Crystal record: ScNbCN (P-6m2)

ScNbCN was modelled from ScNbN2 (P63/mmc; itself a constructed crystal) by making a 2 + 2 superlattice of N and C (0001) planes (on the ordered crystal's own axes).

VASP relaxed the cell in r2SCAN, with PBE PAW potentials (C, N, Sc_sv, Nb_sv), a 520 eV cutoff, Gaussian smearing of 0.1 eV. That geometry also served for RPA@r2SCAN (VASP). A copy was also relaxed with PBEsol (VASP) and the machine-learned potential PET-OMat-S.

Computing times, on virtual CPUs of a shared Intel Xeon server
Method | k-points | One run
r2SCAN (VASP) | 13×13×3 | not given
r2SCAN (GPAW) | 13×13×3 | 5.6 min on 4 CPUs
PBEsol (VASP) | 13×13×3 | not given
TPSS (VASP) | 13×13×3 | not given
HSE06 (VASP) | 7×7×2 | not given
RPA@r2SCAN (VASP) | n/a | not given
PET-OMat-S | n/a | under 1 s on 1 CPU
One run is the wall time to compute the 8-atom cell from scratch, at fixed geometry with those k-points, plus any analysis of its bands, orbitals and charges, which differs between methods. The RPA's time for a cell covers about twenty starts of its program, on the primitive cell and several k-meshes, which count as one run.

The formation energy's elemental references include diamond-cubic C. The RPA's numerical error is about 5 meV per atom in a crystal with a clear gap and 15 in one without, or at times three times that, so it doesn't resolve smaller differences. The density of states is a broadened average over interpolated bands, and can be 20% or more from the value at the Fermi level itself.

The crystal is hexagonal (P-6m2). Its primitive cell in POSCAR format:
ScNbCN
1.0
3.1298 0 0
-1.5649 2.7105 0
0 0 10.6949
C N Sc Nb
2 2 2 2
Direct
0.3333 0.6667 0.6269
0.3333 0.6667 0.8731
0.6667 0.3333 0.3709
0.6667 0.3333 0.1291
0 0 0.001
0 0 0.499
0.3333 0.6667 0.25
0.6667 0.3333 0.75

Method | Formation energy (eV/atom) | Volume per atom (Å³) | Bulk modulus (GPa) | Density of states within 0.4 eV of E_F (states/eV per atom)
r2SCAN | −1.272 | 11.34 | n/a | 0.32
PBEsol | −1.200 | 11.07 | n/a | 0.35
RPA@r2SCAN | −1.159 | n/a | n/a | n/a
PET-OMat-S | −1.081 | 11.47 | 228 | n/a

It has no band gap in r2SCAN, and the states at the Fermi level are mainly Nb d.

At 0 K, PET-OMat-S finds no imaginary vibration in a supercell of 32 atoms.